Relaxed structures: P63/mmc MoS2(0001) on F-43m InSb(111)A

9 cells of MoS2(0001) on 4 of InSb(111)A, with [2-1-10] along [10-1]; the film is strained by −3.1% and −3.1% in the plane and +2.0% along its normal. The learned potential PET-MAD placed the film on the substrate, for up to three pairs of terminations. DFT then relaxed up to 6 Å on each side of the interface, with the rest of the substrate held and the rest of the film rigid, and the same atoms of each slab alone.

The strained slab of P63/mmc MoS2(0001) alone (36 Mo and 72 S atoms), relaxed in r2SCAN+rVV10:
108
Lattice="9.2313 0 0 -4.6157 7.9946 0 0 0 35.84" pbc="T T F"
S 1.649 1.027 6.961
S 4.726 1.027 6.961
S 7.803 1.026 6.961
S 0.11 3.692 6.961
S 3.188 3.692 6.961
S 6.265 3.692 6.961
S -1.428 6.356 6.961
S 1.649 6.357 6.962
S 4.726 6.357 6.961
Mo 0.11 0.137 8.547
Mo 3.187 0.137 8.548
Mo 6.263 0.137 8.548
Mo -1.429 2.802 8.547
Mo 1.648 2.802 8.548
Mo 4.725 2.802 8.547
Mo -2.967 5.467 8.548
Mo 0.11 5.467 8.547
Mo 3.187 5.467 8.548
S 1.648 1.027 10.134
S 4.725 1.028 10.133
S 7.803 1.027 10.133
S 0.109 3.691 10.133
S 3.188 3.692 10.133
S 6.264 3.692 10.133
S -1.428 6.357 10.134
S 1.649 6.357 10.134
S 4.726 6.357 10.134
S 0.105 0.133 13.174
S 3.183 0.133 13.174
S 6.26 0.133 13.174
S -1.433 2.798 13.174
S 1.644 2.798 13.174
S 4.721 2.798 13.174
S -2.972 5.463 13.174
S 0.105 5.463 13.174
S 3.182 5.463 13.174
Mo 1.644 1.021 14.76
Mo 4.721 1.021 14.76
Mo 7.798 1.021 14.76
Mo 0.105 3.686 14.76
Mo 3.183 3.686 14.76
Mo 6.26 3.686 14.76
Mo -1.433 6.351 14.76
Mo 1.644 6.351 14.76
Mo 4.721 6.351 14.76
S 0.105 0.133 16.346
S 3.183 0.133 16.346
S 6.26 0.133 16.346
S -1.433 2.798 16.346
S 1.644 2.798 16.346
S 4.721 2.798 16.346
S -2.972 5.463 16.346
S 0.105 5.463 16.346
S 3.182 5.463 16.346
S 1.644 1.021 19.497
S 4.721 1.021 19.497
S 7.798 1.021 19.497
S 0.105 3.686 19.497
S 3.183 3.686 19.497
S 6.26 3.686 19.497
S -1.433 6.351 19.497
S 1.644 6.351 19.497
S 4.721 6.351 19.497
Mo 0.105 0.133 21.084
Mo 3.183 0.133 21.084
Mo 6.26 0.133 21.084
Mo -1.433 2.798 21.084
Mo 1.644 2.798 21.084
Mo 4.721 2.798 21.084
Mo -2.972 5.463 21.084
Mo 0.105 5.463 21.084
Mo 3.182 5.463 21.084
S 1.644 1.021 22.67
S 4.721 1.021 22.67
S 7.798 1.021 22.67
S 0.105 3.686 22.67
S 3.183 3.686 22.67
S 6.26 3.686 22.67
S -1.433 6.351 22.67
S 1.644 6.351 22.67
S 4.721 6.351 22.67
S 0.095 0.134 25.706
S 3.172 0.134 25.706
S 6.249 0.134 25.706
S -1.443 2.799 25.706
S 1.634 2.799 25.706
S 4.711 2.799 25.706
S -2.982 5.463 25.706
S 0.095 5.463 25.706
S 3.172 5.463 25.706
Mo 1.634 1.02 27.292
Mo 4.711 1.02 27.292
Mo 7.788 1.02 27.292
Mo 0.095 3.685 27.292
Mo 3.172 3.685 27.292
Mo 6.249 3.685 27.292
Mo -1.443 6.35 27.292
Mo 1.634 6.35 27.292
Mo 4.711 6.35 27.292
S 0.096 0.133 28.879
S 3.174 0.133 28.879
S 6.251 0.133 28.879
S -1.442 2.798 28.879
S 1.635 2.798 28.879
S 4.712 2.798 28.879
S -2.981 5.463 28.879
S 0.096 5.463 28.879
S 3.174 5.463 28.879

The interface (24 In, 36 Mo, 72 S and 24 Sb atoms), relaxed in r2SCAN+rVV10:
156
Lattice="9.2313 0 0 -4.6157 7.9946 0 0 0 60.48" pbc="T T F"
Sb 4.703 0.044 7.153
Sb 9.156 0.042 7.157
Sb 6.927 3.902 7.154
In 2.316 0.722 8.444
In -0.515 5.628 8.44
In 5.147 5.63 8.446
In 6.93 1.331 8.45
Sb 2.31 1.347 11.2
Sb 0.013 5.321 11.201
Sb 4.603 5.32 11.201
Sb 6.924 1.331 11.264
In 0 2.665 12.158
In 4.616 2.665 12.158
In -2.308 6.662 12.158
In 2.308 6.662 12.158
Sb 0 2.665 14.985
Sb 4.616 2.665 14.985
Sb -2.308 6.662 14.985
Sb 2.308 6.662 14.985
In 0 0 15.927
In 4.616 0 15.927
In -2.308 3.997 15.927
In 2.308 3.997 15.927
Sb 0 0 18.754
Sb 4.616 0 18.754
Sb -2.308 3.997 18.754
Sb 2.308 3.997 18.754
In 2.308 1.332 19.696
In 6.923 1.332 19.696
In 0 5.33 19.696
In 4.616 5.33 19.696
Sb 2.308 1.332 22.522
Sb 6.923 1.332 22.522
Sb 0 5.33 22.522
Sb 4.616 5.33 22.522
In 0 2.664 23.003
In 4.61 2.7 23.592
In 2.334 6.647 23.593
In -2.34 6.651 23.595
Sb -0.045 2.715 25.679
Sb 4.563 2.831 26.521
Sb -2.476 6.65 26.526
Sb 2.383 6.645 26.529
In 4.565 0.038 26.736
In -0.058 0.447 27.373
In -2.029 3.855 27.351
In 1.927 3.866 27.362
Sb -0.048 2.749 29.254
S 1.385 2.033 31.899
S 4.455 2.037 31.877
S 7.532 2.033 31.89
S -0.158 4.694 31.883
S 2.923 4.699 31.877
S 5.994 4.698 31.875
S -1.698 7.365 31.877
S 1.379 7.362 31.881
S 4.458 7.362 31.877
Mo 1.38 0.253 33.476
Mo 4.456 0.26 33.467
Mo 7.536 0.258 33.474
Mo -0.16 2.92 33.476
Mo 2.924 2.926 33.479
Mo 5.995 2.923 33.476
Mo -1.698 5.586 33.47
Mo 1.382 5.584 33.471
Mo 4.459 5.587 33.468
S 1.382 2.033 35.067
S 4.459 2.033 35.063
S 7.535 2.033 35.066
S -0.158 4.699 35.061
S 2.921 4.703 35.06
S 5.996 4.701 35.058
S -1.695 7.362 35.058
S 1.379 7.362 35.056
S 4.457 7.362 35.059
S -0.152 1.147 38.291
S 2.925 1.147 38.291
S 6.003 1.147 38.291
S -1.69 3.812 38.291
S 1.387 3.812 38.291
S 4.464 3.812 38.291
S -3.229 6.476 38.291
S -0.152 6.476 38.291
S 2.925 6.476 38.291
Mo 1.387 0.259 39.877
Mo 4.464 0.259 39.877
Mo 7.541 0.259 39.877
Mo -0.152 2.923 39.877
Mo 2.925 2.923 39.877
Mo 6.003 2.923 39.877
Mo -1.69 5.588 39.877
Mo 1.387 5.588 39.877
Mo 4.464 5.588 39.877
S -0.152 1.147 41.463
S 2.925 1.147 41.463
S 6.003 1.147 41.463
S -1.69 3.812 41.463
S 1.387 3.812 41.463
S 4.464 3.812 41.463
S -3.229 6.476 41.463
S -0.152 6.476 41.463
S 2.925 6.476 41.463
S 1.387 0.259 44.614
S 4.464 0.259 44.614
S 7.541 0.259 44.614
S -0.152 2.923 44.614
S 2.925 2.923 44.614
S 6.003 2.923 44.614
S -1.69 5.588 44.614
S 1.387 5.588 44.614
S 4.464 5.588 44.614
Mo -0.152 1.147 46.201
Mo 2.925 1.147 46.201
Mo 6.003 1.147 46.201
Mo -1.69 3.812 46.201
Mo 1.387 3.812 46.201
Mo 4.464 3.812 46.201
Mo -3.229 6.476 46.201
Mo -0.152 6.476 46.201
Mo 2.925 6.476 46.201
S 1.387 0.259 47.787
S 4.464 0.259 47.787
S 7.541 0.259 47.787
S -0.152 2.923 47.787
S 2.925 2.923 47.787
S 6.003 2.923 47.787
S -1.69 5.588 47.787
S 1.387 5.588 47.787
S 4.464 5.588 47.787
S -0.158 1.138 50.823
S 2.919 1.138 50.823
S 5.997 1.138 50.823
S -1.696 3.803 50.823
S 1.381 3.803 50.823
S 4.458 3.803 50.823
S -3.235 6.468 50.823
S -0.158 6.468 50.823
S 2.919 6.468 50.823
Mo 1.383 0.249 52.409
Mo 4.46 0.249 52.409
Mo 7.537 0.249 52.409
Mo -0.156 2.914 52.409
Mo 2.921 2.914 52.409
Mo 5.998 2.914 52.409
Mo -1.695 5.579 52.409
Mo 1.383 5.579 52.409
Mo 4.46 5.579 52.409
S -0.157 1.139 53.996
S 2.92 1.139 53.996
S 5.998 1.139 53.996
S -1.695 3.804 53.996
S 1.382 3.804 53.996
S 4.459 3.804 53.996
S -3.234 6.469 53.996
S -0.157 6.469 53.996
S 2.92 6.469 53.996
